Relaxed structures: amorphous Hf80Si11Al9 oxynitride with 50% N

A learned potential made each cell by melting and quenching, and DFT then relaxed it at 0 K.

A cell of the glass, with its volume free (Al4Hf31N30O31Si4), relaxed in r2SCAN+rVV10:
100
Lattice="10.9023 0 0 0 10.9023 0 0 0 10.9023" pbc="T T T"
Hf 4.946 1.142 0.142
O 1.721 4.222 0.249
Hf 7.795 6.29 0.231
Hf 4.678 8.823 0.442
Al 10.707 8.097 0.502
Hf 2.517 6.176 0.57
N 9.056 0.315 0.772
N 0.529 6.441 0.812
Hf 10.676 4.365 0.876
Hf 2.011 10.292 0.993
Si 7.681 10.271 0.966
Hf 5.383 4.179 1.167
N 2.883 8.234 1.249
O 4.054 10.728 1.402
O 7.914 8.708 1.517
N 5.823 2.187 1.69
N 4.085 5.619 1.801
O 7.096 4.881 1.926
O 9.76 3.035 2.097
N 0.588 0.121 2.347
O 9.41 5.597 2.295
O 10.72 8.462 2.262
O 5.319 8.629 2.374
N 6.937 10.807 2.457
Hf 9.581 1.072 2.582
O 0.868 4.545 2.851
Si 6.691 1.518 2.99
Al 8.478 4.128 2.98
Hf 0.211 6.534 2.981
Hf 4.054 7.18 3.138
Al 7.749 9.336 3.255
Si 0.019 9.74 3.328
Hf 4.742 10.406 3.401
N 7.968 2.326 3.701
N 3.213 0.765 3.917
N 2.198 6.69 3.884
N 9.352 10.112 3.885
O 5.8 1.039 4.349
Hf 2.073 4.707 4.426
N 3.895 3.937 4.59
N 0.903 9.191 4.642
O 5.204 6.559 4.705
O 8.62 4.446 4.793
N 7.264 8.583 4.814
N 4.003 9.108 4.831
N 10.701 6.686 5.033
Hf 4.241 2.065 5.172
Hf 2.245 10.643 5.338
Hf 9.291 8.287 5.432
O 0.494 0.824 5.701
Hf 1.632 7.64 5.727
Hf 7.89 2.774 5.885
Hf 5.651 8.312 5.882
Hf 4.775 5.113 6.071
N 1.109 4.231 6.189
Hf 9.985 5.027 6.191
O 5.783 3.029 6.344
O 2.975 6.047 6.381
O 7.827 0.798 6.682
N 3.066 1.276 6.696
N 8.702 6.723 6.702
N 9.742 2.734 6.94
Hf 9.842 0.248 6.989
Hf 1.151 2.306 7.026
N 9.813 9.134 7.138
O 2.576 9.403 7.189
N 5.849 6.687 7.28
N 7.581 4.347 7.526
Si 7.428 6.046 7.541
O 5.742 9.87 7.458
N 0.986 7.329 7.815
Hf 1.722 5.332 8.011
Hf 4.037 10.79 8.015
O 4.371 4.572 8.058
O 0.444 0.808 8.303
N 10.471 5.228 8.298
Hf 9.827 7.341 8.407
Hf 7.109 0.313 8.537
Hf 5.927 3.303 8.598
O 1.915 3.296 8.668
N 5.261 1.31 8.921
Hf 9.245 3.588 8.891
O 9.045 0.016 8.971
O 7.631 2.238 9.143
O 7.759 6.568 9.061
Hf 2.079 8.565 9.057
Hf 5.071 6.241 9.194
N 3.061 6.688 9.521
N 3.611 9.911 9.821
Hf 10.583 0.577 10.205
N 6.062 4.726 10.201
O 10.474 2.656 10.279
Al 2.251 2.788 10.327
O 9.328 7.632 10.448
N 0.684 9.446 10.449
O 8.989 4.772 10.645
O 5.913 7.4 10.679
O 6.53 10.428 10.66
O 1.777 1.145 10.818
O 3.976 2.864 10.8

A cell of the glass, with its volume free (Al3Hf31N31O30Si5), relaxed in r2SCAN+rVV10:
100
Lattice="10.6809 0 0 0 10.6809 0 0 0 10.6809" pbc="T T T"
Al 4.314 9.083 0.035
O 10.214 1.572 0.246
Hf 9.112 5.76 0.36
O 7.621 1.977 0.464
O 4.925 2.586 0.458
Hf 1.113 3.05 0.578
O 7.598 4.43 0.565
O 2.893 10.249 0.567
O 5.414 10.401 0.634
N 10.531 7.013 1.182
N 10.224 4.23 1.408
N 2.369 4.58 1.358
Hf 3.933 1.135 1.538
Hf 4.357 4.369 1.488
N 7.905 9.137 1.487
Hf 7.177 0.36 1.559
N 4.042 7.916 1.56
Hf 6.29 7.891 1.675
Hf 2.123 8.71 1.84
N 0.008 9.431 1.864
Hf 8.556 3.131 1.971
N 7.764 6.511 2.084
N 1.52 1.862 2.283
Hf 0.841 5.583 2.366
Hf 0.059 0.5 2.768
Hf 9.281 7.939 2.761
N 8.786 1.243 2.901
N 4.067 2.851 2.874
O 6.778 3.738 2.913
O 5.085 5.701 2.929
N 5.689 0.76 2.981
N 2.847 10.036 3.184
Al 6.814 5.477 3.277
N 1.859 7.43 3.606
N 5.796 8.271 3.825
Hf 2.374 2.811 3.896
N 10.033 6.265 3.917
Hf 3.89 7.109 3.915
Hf 5.791 2.477 4.15
O 9.12 3.713 4.064
O 1.348 4.534 4.078
Hf 4.678 10.074 4.16
O 8.587 8.7 4.588
Si 9.054 5.191 4.838
N 0.076 0.122 4.923
Hf 9.004 1.755 4.977
N 7.437 5.845 4.977
Hf 1.846 9.413 5.033
N 2.739 1 5.17
Hf 0.922 6.302 5.344
O 3.298 5.679 5.375
Hf 7 7.749 5.478
N 3.712 8.628 5.537
N 7.239 2.388 5.613
N 4.344 3.084 5.571
Al 9.591 9.359 5.926
N 5.272 0.426 5.982
N 0.439 8.169 6.137
Si 3.961 1.538 6.262
O 10.294 2.537 6.286
Si 3.423 4.293 6.28
O 8.556 0.119 6.435
O 1.94 3.433 6.413
N 9.819 5.235 6.378
Hf 1.173 1.248 6.548
O 8.428 8.2 7.14
Hf 7.007 1.213 7.228
O 1.955 9.999 7.216
Hf 4.537 9.505 7.265
O 1.374 5.731 7.396
N 5.864 7.874 7.397
Hf 0.158 3.888 7.708
N 3.431 1.487 7.882
N 3.897 4.683 7.865
Hf 8.872 6.226 7.97
Hf 1.422 8.095 8.182
O 6.996 5.39 8.444
O 6.192 10.39 8.388
N 0.507 1.411 8.541
O 6.002 2.616 8.462
O 8.536 1.937 8.632
Si 2.491 5.428 8.577
Hf 5.118 6.346 8.81
Hf 7.242 8.802 8.817
O 10.461 7.218 8.909
N 3.036 6.936 9.03
N 9.428 4.575 9.148
O 3.724 9.467 9.068
Hf 4.172 2.968 9.23
Hf 2.237 0.274 9.311
O 1.714 4.148 9.3
Si 9.746 1.07 9.408
Hf 7.524 3.548 9.487
O 8.979 10.232 9.49
N 1.012 9.347 9.723
O 8.321 7.378 9.883
O 5.762 7.949 10.148
O 4.912 4.891 10.24
O 2.712 1.938 10.442
Hf 10.043 8.717 10.57

A cell of the glass, with its volume free (Al4Hf33N32O32Si4), relaxed in r2SCAN+rVV10:
105
Lattice="10.8742 0 0 0 10.8742 0 0 0 10.8742" pbc="T T T"
Hf 2.571 1.734 0.081
O 5.55 2.144 0.121
O 9.547 9.064 0.101
N 1.492 9.39 0.082
N 7.094 9.808 0.085
Hf 7.485 2.545 0.36
Hf 5.755 5.992 0.361
O 8.952 0.977 0.594
Hf 8.819 5.38 0.633
Hf 10.777 2.764 0.731
Hf 2.634 4.881 0.666
Hf 0.272 7.852 0.783
Hf 5.221 9.894 1.182
N 3.689 0.514 1.379
O 3.301 3.145 1.418
Hf 7.904 8.187 1.534
N 3.534 8.685 1.456
O 9.013 3.512 1.712
O 1.826 6.706 1.704
N 4.291 5.841 1.838
N 0.897 1.285 1.891
N 0.864 4.223 1.92
Hf 2.107 10.193 1.999
N 9.71 6.917 2.079
O 6.048 8.11 2.132
Si 3.393 7.218 2.214
O 6.655 2.717 2.267
Hf 4.733 1.994 2.377
N 7.258 5.559 2.403
O 0.174 9.303 2.419
O 6.098 0.262 2.639
N 8.43 9.711 3.046
Hf 10.269 0.248 3.2
Hf 0.124 5.665 3.281
Hf 1.51 2.828 3.44
Hf 7.9 3.657 3.481
Hf 5.671 6.011 3.571
Si 7.431 0.141 3.675
N 8.623 1.453 3.811
O 3.686 7.294 3.842
N 3.387 2.001 3.904
O 2.421 9.797 3.939
Hf 9.744 8.322 4.13
O 0.928 7.274 4.231
N 10.524 3.95 4.439
N 0.568 1.408 4.543
N 5.513 4.129 4.474
O 9.496 6.357 4.687
Al 2.394 8.154 4.671
O 2.319 4.364 4.979
O 6.678 0.149 5.129
N 10.521 9.938 5.073
O 6.593 6.447 5.398
Hf 9.857 2.178 5.571
Hf 3.804 2.852 5.636
N 8.192 3.679 5.689
O 8.429 8.553 5.71
Hf 1.627 10.854 5.666
Hf 9.772 5.083 6.145
Hf 6.479 4.548 6.224
O 2.102 8.891 6.212
Si 2.169 5.139 6.475
N 3.013 1.148 6.687
Al 7.315 7.54 6.653
N 3.187 6.435 6.788
Hf 6.614 0.989 6.926
O 8.668 0.964 6.91
O 5.481 2.655 6.899
Hf 9.554 9.875 6.923
N 0.669 5.733 7.161
O 2.717 3.803 7.31
N 0.375 0.474 7.367
N 10.528 3.214 7.463
O 8.497 6.249 7.459
O 5.826 7.555 7.646
Hf 1.632 7.645 7.7
N 5.539 10.54 7.841
Hf 1.672 2.111 8.021
O 5.767 4.835 8.082
O 7.932 8.841 8.1
N 10.654 8.577 8.185
Al 3.843 0.093 8.367
Hf 4.4 6.292 8.504
O 2.517 9.677 8.594
Hf 9.467 1.941 8.744
O 7.343 2.113 9.008
Hf 0.123 4.681 9.098
Hf 9.071 7.414 9.077
Hf 6.085 9.007 9.121
N 3.522 1.783 9.19
O 9.266 10.763 9.203
Hf 5.175 3.134 9.251
Hf 0.613 10.242 9.295
O 2.467 7.121 9.474
N 0.646 1.389 9.888
N 9.491 3.601 10.088
N 4.281 4.793 10.133
N 4.923 7.562 10.114
O 4.437 10.033 10.102
N 1.512 3.734 10.167
N 10.437 6.336 10.266
Al 3.2 8.643 10.321
N 7.719 6.959 10.647
Si 8.625 10.428 10.686
O 7.016 4.412 10.761

A cell of the glass, with its volume free (Al3Hf30N29O29Si4), relaxed in r2SCAN+rVV10:
95
Lattice="10.6094 0 0 0 10.6094 0 0 0 10.6094" pbc="T T T"
Hf 5.779 0.298 0.225
Hf 4.808 7.813 0.151
O 0.284 8.576 0.167
O 8.956 6.65 0.276
N 6.355 4.212 0.426
N 3.672 4.663 0.501
Hf 0.182 3.237 0.756
O 6.275 6.767 1.297
Hf 7.857 5.301 1.365
Hf 1.949 5.853 1.431
O 8.552 9.411 1.595
N 3.599 7.107 1.718
Hf 9.904 7.754 1.795
N 5.183 9.729 1.929
O 6.839 1.535 2.025
O 1.184 1.654 2.082
O 1.466 4.058 2.111
Hf 4.961 5.405 2.086
O 9.377 4.101 2.411
N 0.598 6.539 2.772
Al 1.096 0.179 3.025
O 8.522 6.748 3.049
N 6.666 4.547 3.141
N 0 9.291 3.106
Hf 3.999 8.468 3.196
Hf 5.644 0.58 3.358
Hf 8.104 2.717 3.37
Hf 2.245 2.833 3.503
O 3.747 4.493 3.512
O 2.506 9.818 3.505
O 8.954 0.83 3.666
N 4.048 1.725 3.711
O 5.183 6.936 3.949
Hf 8.622 9.472 3.906
Hf 10.271 5.227 4.149
Hf 7.008 6.145 4.461
O 2.717 7.343 4.471
N 1.372 1.225 4.661
N 6.692 2.356 4.834
Hf 5.011 3.511 4.769
O 1.337 4.244 4.766
Hf 1.017 8.438 4.755
O 4.753 9.764 4.829
N 9.584 3.024 4.861
O 6.992 10.454 5.007
O 7.476 8.035 5.199
Hf 3.128 0.419 5.421
O 8.493 5.239 5.432
Hf 10.077 1.08 5.483
N 9.798 9.554 5.613
N 10.599 6.847 5.671
Hf 3.909 6.468 5.789
Si 6.961 1.21 6.009
N 5.61 5.203 5.962
Al 6.104 9.005 5.996
N 3.532 2.809 6.096
O 2.2 9.351 6.18
Hf 1.633 3.489 6.686
Hf 8.799 3.662 6.66
N 4.762 7.943 6.826
N 8.379 1.391 6.906
O 5.697 1.02 7.014
N 2.336 5.604 7.09
Si 0.676 6.164 7.06
Hf 9.095 8.205 7.08
O 0.43 1.815 7.184
O 7.267 9.306 7.356
N 10.456 4.647 7.459
O 3.208 0.512 7.644
Hf 6.299 5.63 7.922
Hf 4.281 2.224 7.989
O 8.132 6.558 7.984
Hf 3.547 9.044 8.14
Al 7.969 0.078 8.17
N 7.356 3.858 8.157
N 0.179 7.273 8.329
O 9.393 9.659 8.64
N 2.336 2.945 8.702
O 4.653 4.259 8.708
Hf 1.316 1.141 8.799
O 1.599 9.677 8.908
Hf 2.722 5.182 9.192
Hf 9.62 5.526 9.298
O 5.38 6.619 9.336
Si 1.166 8.171 9.431
N 2.724 7.425 9.539
N 4.851 9.573 9.624
N 7.63 0.656 9.893
Hf 7.466 2.84 9.876
N 5.094 2.086 10.031
N 10.586 1.365 10.324
N 0.914 5.094 10.321
Si 4.879 3.753 10.364
N 9.022 3.946 10.537
Hf 9.398 10.325 10.572

A cell of the glass, with its volume free (Al4Hf31N30O31Si4), relaxed in r2SCAN+rVV10:
100
Lattice="10.6415 0 0 0 10.6415 0 0 0 10.6415" pbc="T T T"
N 8.579 9.912 0.008
Hf 8.241 4.661 0.061
N 9.565 6.359 0.061
O 3.464 1.69 0.27
Hf 0.646 2.053 0.412
N 6.519 8.297 0.511
O 7.584 1.526 0.627
O 1.266 8.025 0.597
Hf 3.278 4.295 0.781
N 9.792 3.481 1.063
O 1.291 5.372 1.115
Hf 6.711 10.157 1.175
Al 0.026 6.958 1.415
N 4.18 5.922 1.531
Hf 0.828 9.902 1.605
Hf 6.152 6.718 1.684
N 4.938 3.104 1.835
O 1.984 2.997 1.904
O 9.978 8.537 2.006
N 10.446 0.968 2.113
O 7.145 4.806 2.079
Hf 8.775 2.017 2.418
N 4.873 0.003 2.458
Hf 3.473 1.541 2.527
Hf 0.483 4.157 2.828
N 2.091 0.026 3.049
Si 5.971 3.832 3.004
N 10.32 6.103 2.996
N 7.692 10.435 3.012
N 7.619 7.453 3.243
O 4.957 7.846 3.17
Al 8.829 8.985 3.295
Hf 3.642 6.218 3.436
O 2.296 7.839 3.472
O 9.339 3.759 3.631
N 7.003 2.657 3.776
Hf 3.596 9.454 3.824
Hf 8.551 5.674 3.914
Hf 6.102 0.625 4.028
N 5.183 4.923 4.058
O 1.935 5.176 4.291
O 9.235 1.408 4.498
O 4.093 1.529 4.514
O 1.206 2.606 4.52
Hf 0.622 7.223 4.483
Hf 0.503 0.546 4.629
N 10.23 9.108 4.635
Hf 6.29 7.888 4.795
Si 8.022 2.274 5.192
N 5.319 9.756 5.256
O 4.173 7.1 5.545
Al 1.995 3.828 5.551
O 6.964 6.145 5.613
N 9.563 6.271 5.59
N 2.515 9.984 5.675
N 6.847 1.272 6.018
O 7.722 8.834 5.998
Hf 4.988 5.253 6.161
Hf 3.851 0.754 6.446
N 3.621 3.758 6.416
O 1.11 7.563 6.432
N 8.592 3.273 6.454
Hf 9.605 8.211 6.617
O 0.015 0.917 6.673
Hf 2.951 8.395 6.866
O 1.125 3.827 7.148
Hf 8.32 5.349 7.058
Hf 6.543 10.082 7.143
N 6.38 4.566 7.494
Hf 10.197 2.687 7.583
Hf 6.668 2.546 7.709
N 4.556 9.621 7.845
N 2.385 1.152 7.999
O 8.849 6.942 8.085
O 4.716 6.528 8.183
N 4.865 1.789 8.298
Hf 3.084 3.112 8.301
O 9.788 9.251 8.293
O 7.012 8.682 8.511
Hf 0.645 10.59 8.515
O 7.556 0.832 8.569
N 2.009 9.027 8.615
O 9.466 4.399 8.785
Al 5.617 5.148 9.077
O 1.97 6.444 9.302
N 9.962 1.56 9.391
Hf 5.362 8.029 9.382
Hf 3.478 0.048 9.531
O 7.011 3.338 9.686
N 4.338 4.032 9.738
O 1.595 3.522 9.837
Hf 0.477 5.243 9.82
Si 8.518 0.763 9.924
Si 2.192 7.957 9.9
Hf 8.4 8.017 9.88
N 6.735 6.095 10.169
O 5.432 0.159 10.35
O 3.661 8.534 10.418
N 1.405 0.139 10.524
Hf 5.457 2.225 10.53

A cell of the glass, with its volume free (Al3Hf31N31O30Si5), relaxed in r2SCAN+rVV10:
100
Lattice="10.812 0 0 0 10.812 0 0 0 10.812" pbc="T T T"
N 4.792 3.305 0.104
Al 7.174 10.112 0.127
N 2.113 1.747 0.243
N 7.026 1.11 0.272
Hf 8.355 2.624 0.303
O 8.501 8.951 0.258
N 2.525 4.845 0.536
O 5.588 5.956 0.606
O 0.45 10.222 0.683
Hf 0.33 5.205 0.856
O 1.246 7.239 0.941
Hf 10.251 8.216 0.915
Hf 3.184 6.836 0.985
Hf 7.357 7.306 1.025
N 9.274 6.4 1.134
Hf 2.591 10.647 1.172
Al 5.83 4.322 1.269
O 6.256 9.166 1.35
N 9.772 1.597 1.548
Hf 3.248 2.969 1.537
O 7.515 3.94 1.639
O 3.472 8.835 1.904
N 3.872 1.014 2.265
N 10.61 4.432 2.624
Hf 10.504 10.734 2.639
N 5.013 3.922 2.824
N 9.826 8.744 2.756
Hf 5.285 10.237 2.814
N 7.073 6.594 2.903
Hf 8.757 5.272 3.031
Al 10.023 2.778 3.055
O 3.254 6.547 3.086
N 1.628 10.367 3.148
N 6.69 0.676 3.5
O 2.512 3.297 3.502
Hf 2.526 8.485 3.831
O 0.298 1.635 3.892
Hf 6.291 2.646 3.922
Hf 2.653 1.249 4.126
N 8.452 3.231 4.103
Hf 3.781 4.903 4.073
O 5.881 8.918 4.319
O 3.745 10.207 4.422
O 0.932 7.641 4.525
O 9.574 10.504 4.471
Hf 6.839 7.149 4.786
Hf 9.941 8.341 4.764
O 4.448 2.01 4.919
N 8.956 6.294 4.933
Hf 7.606 10.56 5.092
O 5.283 5.878 5.319
O 3.313 7.857 5.686
Hf 10.632 0.929 5.759
Si 8.392 2.96 5.838
N 8.015 8.655 5.833
N 6.554 3.074 5.967
O 3.072 4.74 5.981
N 1.862 1.546 6.149
O 10.383 2.96 6.056
Hf 4.617 9.404 6.094
O 6.137 0.018 6.441
N 8.594 1.243 6.351
O 0.188 9.742 6.41
Hf 1.381 3.696 6.471
Si 9.305 5.724 6.517
Hf 5.152 1.749 6.822
Hf 4.099 6.395 6.949
N 8.577 4.242 7.012
N 0.146 5.491 6.969
N 5.438 7.983 7.38
N 3.756 10.464 7.603
O 8.637 6.683 7.668
Hf 7.608 8.351 7.938
Si 10.784 9.495 8.03
Hf 2.344 1.103 8.09
Hf 6.81 4.056 8.113
O 2.435 5.958 8.271
Si 0.837 6.4 8.255
Hf 8.07 0.673 8.358
N 3.921 2.38 8.43
N 1.347 3.224 8.44
O 0.673 8.03 8.371
N 9.161 9.664 8.384
N 6.506 2.105 8.46
N 5.048 5.245 8.611
Hf 10.062 3.888 8.731
O 0.807 10.724 8.826
Hf 4.674 9.279 9.1
N 6.564 9.993 9.183
N 9.438 1.857 9.256
Hf 3.189 4.101 9.39
O 0.087 5.716 9.539
O 8.07 4.181 9.664
O 6.846 7.168 9.706
Si 5.367 6.457 9.789
N 4.068 7.517 10.049
Hf 5.246 1.539 10.056
O 4.021 10.64 10.448
Hf 0.175 1.346 10.588
O 10.484 3.519 10.755
